Relaxed structures: R-3c Ga2O3(01-12) on P-43m Cu3NbS4(110)

3 cells of Ga2O3(01-12) on 2 of Cu3NbS4(110), with [01-1-1] along [001]; the film is strained by +3.0% and +2.4% in the plane and −2.5% along its normal. The learned potential PET-MAD placed the film on the substrate, for up to three pairs of terminations. DFT then relaxed up to 6 Å on each side of the interface, with the rest of the substrate held and the rest of the film rigid, and the same atoms of each slab alone.

The interface (30 Cu, 60 Ga, 10 Nb, 90 O and 40 S atoms), relaxed in r2SCAN+rVV10:
230
Lattice="5.4478 0 0 0 15.4086 0 0 0 50.4" pbc="T T F"
S 4.175 4.192 6.638
S 4.175 11.896 6.638
Cu 2.966 5.982 7.077
Cu 2.966 13.686 7.077
S 1.358 2.036 8.528
Nb 2.737 3.847 8.46
S 1.358 9.74 8.528
Nb 2.737 11.551 8.46
Cu 0.012 3.937 8.562
S 1.399 5.806 8.634
Cu 0.012 11.641 8.562
S 1.399 13.51 8.634
Cu 2.665 1.929 10.43
S 4.035 3.815 10.38
Cu 2.665 9.633 10.43
S 4.035 11.519 10.38
S 4.059 0.001 10.498
Cu 2.767 5.737 10.487
S 4.059 7.705 10.498
Cu 2.767 13.441 10.487
Cu 0 0 12.38
Nb 2.724 0 12.38
S 1.389 1.887 12.38
S 1.389 5.817 12.38
Cu 0 7.704 12.38
Nb 2.724 7.704 12.38
S 1.389 9.592 12.38
S 1.389 13.521 12.38
S 4.059 0 14.267
Cu 2.724 1.926 14.306
S 4.059 3.852 14.345
Cu 2.724 5.778 14.306
S 4.059 7.704 14.267
Cu 2.724 9.63 14.306
S 4.059 11.556 14.345
Cu 2.724 13.482 14.306
S 1.389 1.965 16.232
Cu 0 3.852 16.232
Nb 2.724 3.852 16.232
S 1.389 5.74 16.232
S 1.389 9.669 16.232
Cu 0 11.556 16.232
Nb 2.724 11.556 16.232
S 1.389 13.444 16.232
S 4.059 3.852 18.119
S 4.059 11.556 18.119
S 4.059 0 18.197
Cu 2.724 1.926 18.158
Cu 2.724 5.778 18.158
S 4.059 7.704 18.197
Cu 2.724 9.63 18.158
Cu 2.724 13.482 18.158
Cu 0 0 20.084
Nb 2.724 0 20.084
S 1.389 1.887 20.084
S 1.389 5.817 20.084
Cu 0 7.704 20.084
Nb 2.724 7.704 20.084
S 1.389 9.592 20.084
S 1.389 13.521 20.084
Cu 2.857 2.014 21.863
S 4.104 15.407 21.938
S 4.125 3.894 22.014
S 4.024 7.726 21.995
Cu 2.751 13.484 21.952
Cu 2.755 5.743 22.072
Cu 2.623 9.661 22.091
S 3.986 11.565 22.06
Cu 0.246 3.695 23.599
S 1.569 1.835 23.683
S 1.302 13.61 23.748
Cu 5.416 11.746 23.846
Nb 2.942 3.612 24.031
S 1.335 9.87 24.025
Nb 2.681 11.727 23.986
S 1.588 5.534 24.121
S 4.51 2.805 25.598
S 4.097 12.252 25.733
Cu 2.298 13.782 25.683
Cu 0.903 4.233 25.926
O 2.197 4.217 27.494
O 2.339 14.496 27.457
O 5.054 15.401 27.543
O 5.045 5.164 27.559
O 2.397 9.285 27.574
O 5.126 10.242 27.606
Ga 4.109 3.475 27.781
Ga 4.26 13.716 27.822
Ga 1.369 0.67 27.956
Ga 1.399 5.883 28.023
Ga 4.193 8.658 27.967
Ga 1.481 10.892 27.953
O 2.889 1.809 28.428
O 0.213 2.326 28.498
O 2.96 6.931 28.484
O 0.257 7.502 28.466
O 2.952 12.071 28.511
O 0.299 12.611 28.47
Ga 4.368 0.809 29.203
Ga 1.687 3.323 29.253
Ga 4.4 5.9 29.263
Ga 1.753 8.491 29.273
Ga 4.474 11.092 29.261
Ga 1.791 13.586 29.26
O 3.682 4.111 29.627
O 3.727 14.383 29.635
O 0.993 5.107 29.727
O 3.766 9.289 29.736
O 1.056 10.252 29.736
O 1.066 15.342 29.698
O 4.601 1.539 30.977
O 1.888 2.547 31.006
O 4.608 6.684 31.001
O 1.891 7.685 31.01
O 4.63 11.839 31.009
O 1.912 12.826 31.027
Ga 1.158 0.759 31.381
Ga 3.875 3.323 31.362
Ga 1.163 5.909 31.408
Ga 3.903 8.471 31.413
Ga 1.189 11.052 31.416
Ga 3.888 13.615 31.379
O 5.351 4.334 32.113
O 2.644 4.89 32.112
O 5.371 9.48 32.138
O 2.649 10.026 32.14
O 5.365 14.621 32.114
O 2.648 15.166 32.114
Ga 4.126 0.769 32.813
Ga 1.402 3.327 32.814
Ga 4.126 5.905 32.813
Ga 1.402 8.463 32.814
Ga 4.126 11.041 32.813
Ga 1.402 13.6 32.814
O 0.655 1.545 33.159
O 3.378 2.556 33.16
O 0.655 6.681 33.159
O 3.378 7.692 33.16
O 0.655 11.817 33.159
O 3.378 12.828 33.16
O 1.573 4.112 34.559
O 4.296 5.126 34.559
O 1.573 9.248 34.559
O 4.296 10.262 34.559
O 1.573 14.385 34.559
O 4.296 15.398 34.559
Ga 0.822 0.764 34.906
Ga 3.546 3.344 34.905
Ga 0.822 5.9 34.906
Ga 3.546 8.48 34.905
Ga 0.822 11.036 34.906
Ga 3.546 13.616 34.905
O 2.309 1.772 35.63
O 5.033 2.328 35.629
O 2.309 6.909 35.63
O 5.033 7.464 35.629
O 2.309 12.045 35.63
O 5.033 12.6 35.629
Ga 3.795 0.759 36.355
Ga 1.071 3.337 36.354
Ga 3.795 5.895 36.355
Ga 1.071 8.473 36.354
Ga 3.795 11.031 36.355
Ga 1.071 13.61 36.354
O 3.048 4.113 36.7
O 0.323 5.124 36.701
O 3.048 9.249 36.7
O 0.323 10.26 36.701
O 3.048 14.385 36.7
O 0.323 15.396 36.701
O 3.965 1.544 38.099
O 1.241 2.558 38.099
O 3.965 6.68 38.099
O 1.241 7.694 38.099
O 3.965 11.817 38.099
O 1.241 12.83 38.099
Ga 0.49 0.776 38.445
Ga 3.214 3.332 38.446
Ga 0.49 5.912 38.445
Ga 3.214 8.468 38.446
Ga 0.49 11.048 38.445
Ga 3.214 13.604 38.446
O 4.702 4.34 39.17
O 1.977 4.896 39.17
O 4.702 9.477 39.17
O 1.977 10.032 39.17
O 4.702 14.613 39.17
O 1.977 15.168 39.17
Ga 3.461 0.759 39.885
Ga 0.738 3.345 39.886
Ga 3.461 5.896 39.885
Ga 0.738 8.481 39.886
Ga 3.461 11.032 39.885
Ga 0.738 13.618 39.886
O 0.001 1.567 40.269
O 2.724 2.537 40.269
O 0.001 6.703 40.269
O 2.724 7.673 40.269
O 0.001 11.839 40.269
O 2.724 12.809 40.269
O 0.9 4.167 41.577
O 3.623 5.076 41.577
O 0.9 9.303 41.577
O 3.623 10.212 41.577
O 0.9 14.439 41.577
O 3.623 15.348 41.577
Ga 0.167 0.843 42.04
Ga 2.891 3.263 42.04
Ga 0.167 5.979 42.04
Ga 2.891 8.399 42.04
Ga 0.167 11.115 42.04
Ga 2.891 13.535 42.04
O 1.727 1.728 42.82
O 4.452 2.376 42.815
O 1.727 6.864 42.82
O 4.452 7.513 42.815
O 1.727 12 42.82
O 4.452 12.649 42.815
Ga 3.148 0.538 43.336
Ga 0.423 3.568 43.335
Ga 3.148 5.675 43.336
Ga 0.423 8.704 43.335
Ga 3.148 10.811 43.336
Ga 0.423 13.84 43.335
O 4.962 0.026 43.764
O 2.239 4.079 43.763
O 4.962 5.162 43.764
O 2.239 9.216 43.763
O 4.962 10.298 43.764
O 2.239 14.352 43.763

The strained slab of R-3c Ga2O3(01-12) alone (60 Ga and 90 O atoms), relaxed in r2SCAN+rVV10:
150
Lattice="5.4478 0 0 0 15.4086 0 0 0 30.24" pbc="T T F"
O 5.107 0.025 7.01
O 2.383 4.095 7.011
O 5.107 5.161 7.01
O 2.383 9.231 7.01
O 5.107 10.297 7.01
O 2.383 14.367 7.01
Ga 1.471 0.55 7.43
Ga 4.195 3.569 7.431
Ga 1.471 5.687 7.431
Ga 4.195 8.706 7.43
Ga 1.471 10.823 7.43
Ga 4.195 13.842 7.43
O 2.899 1.741 7.941
O 0.175 2.378 7.941
O 2.899 6.878 7.941
O 0.174 7.514 7.941
O 2.898 12.014 7.94
O 0.174 12.65 7.941
Ga 4.451 0.85 8.717
Ga 1.727 3.27 8.717
Ga 4.451 5.986 8.717
Ga 1.727 8.406 8.717
Ga 4.45 11.122 8.717
Ga 1.726 13.543 8.717
O 3.747 4.175 9.191
O 1.023 5.081 9.191
O 3.747 9.311 9.19
O 1.023 10.217 9.19
O 3.747 14.448 9.19
O 1.023 15.354 9.191
O 4.624 1.575 10.482
O 1.9 2.546 10.481
O 4.624 6.711 10.482
O 1.899 7.682 10.481
O 4.623 11.847 10.482
O 1.899 12.818 10.481
Ga 1.177 0.766 10.878
Ga 3.901 3.354 10.878
Ga 1.177 5.903 10.877
Ga 3.901 8.49 10.877
Ga 1.177 11.039 10.877
Ga 3.901 13.626 10.877
O 5.377 4.359 11.61
O 2.653 4.898 11.61
O 5.377 9.495 11.61
O 2.653 10.034 11.61
O 5.377 14.632 11.61
O 2.653 15.17 11.61
Ga 4.135 0.78 12.296
Ga 1.411 3.338 12.297
Ga 4.135 5.917 12.296
Ga 1.411 8.475 12.297
Ga 4.135 11.053 12.296
Ga 1.411 13.611 12.297
O 0.664 1.556 12.642
O 3.386 2.567 12.642
O 0.664 6.692 12.642
O 3.386 7.704 12.642
O 0.664 11.829 12.642
O 3.386 12.84 12.642
O 4.305 0.001 14.041
O 1.581 4.124 14.041
O 4.305 5.137 14.041
O 1.581 9.26 14.041
O 4.305 10.273 14.041
O 1.581 14.396 14.041
Ga 0.83 0.775 14.388
Ga 3.554 3.355 14.387
Ga 0.83 5.912 14.388
Ga 3.554 8.492 14.387
Ga 0.83 11.048 14.388
Ga 3.554 13.628 14.387
O 2.318 1.784 15.112
O 5.041 2.339 15.112
O 2.318 6.92 15.112
O 5.041 7.475 15.112
O 2.318 12.056 15.112
O 5.041 12.611 15.112
Ga 3.803 0.77 15.837
Ga 1.079 3.349 15.836
Ga 3.803 5.907 15.837
Ga 1.079 8.485 15.836
Ga 3.803 11.043 15.837
Ga 1.079 13.621 15.836
O 0.331 -0.001 16.183
O 3.056 4.124 16.182
O 0.331 5.136 16.183
O 3.056 9.261 16.182
O 0.331 10.272 16.183
O 3.056 14.397 16.182
O 3.974 1.556 17.582
O 1.249 2.569 17.581
O 3.974 6.692 17.582
O 1.249 7.705 17.581
O 3.974 11.828 17.582
O 1.249 12.841 17.581
Ga 0.499 0.787 17.927
Ga 3.223 3.343 17.929
Ga 0.499 5.923 17.927
Ga 3.223 8.48 17.929
Ga 0.499 11.06 17.927
Ga 3.223 13.616 17.929
O 4.71 4.352 18.653
O 1.986 4.907 18.652
O 4.71 9.488 18.653
O 1.986 10.043 18.652
O 4.71 14.624 18.653
O 1.986 15.18 18.652
Ga 3.47 0.771 19.367
Ga 0.747 3.357 19.368
Ga 3.47 5.907 19.367
Ga 0.747 8.493 19.368
Ga 3.47 11.043 19.367
Ga 0.747 13.629 19.368
O 0.009 1.578 19.751
O 2.733 2.548 19.752
O 0.009 6.715 19.751
O 2.733 7.684 19.752
O 0.009 11.851 19.751
O 2.733 12.82 19.752
O 0.908 4.178 21.059
O 3.631 5.087 21.06
O 0.908 9.314 21.059
O 3.631 10.224 21.06
O 0.908 14.45 21.059
O 3.631 15.36 21.06
Ga 0.175 0.854 21.523
Ga 2.9 3.274 21.522
Ga 0.175 5.991 21.523
Ga 2.9 8.41 21.522
Ga 0.175 11.127 21.523
Ga 2.9 13.546 21.522
O 1.736 1.739 22.302
O 4.461 2.388 22.298
O 1.736 6.876 22.302
O 4.461 7.524 22.298
O 1.736 12.012 22.302
O 4.461 12.66 22.298
Ga 3.156 0.55 22.818
Ga 0.431 3.579 22.817
Ga 3.156 5.686 22.818
Ga 0.431 8.715 22.817
Ga 3.156 10.822 22.818
Ga 0.431 13.852 22.817
O 4.971 0.037 23.247
O 2.248 4.091 23.245
O 4.971 5.173 23.247
O 2.248 9.227 23.245
O 4.971 10.309 23.247
O 2.248 14.363 23.245
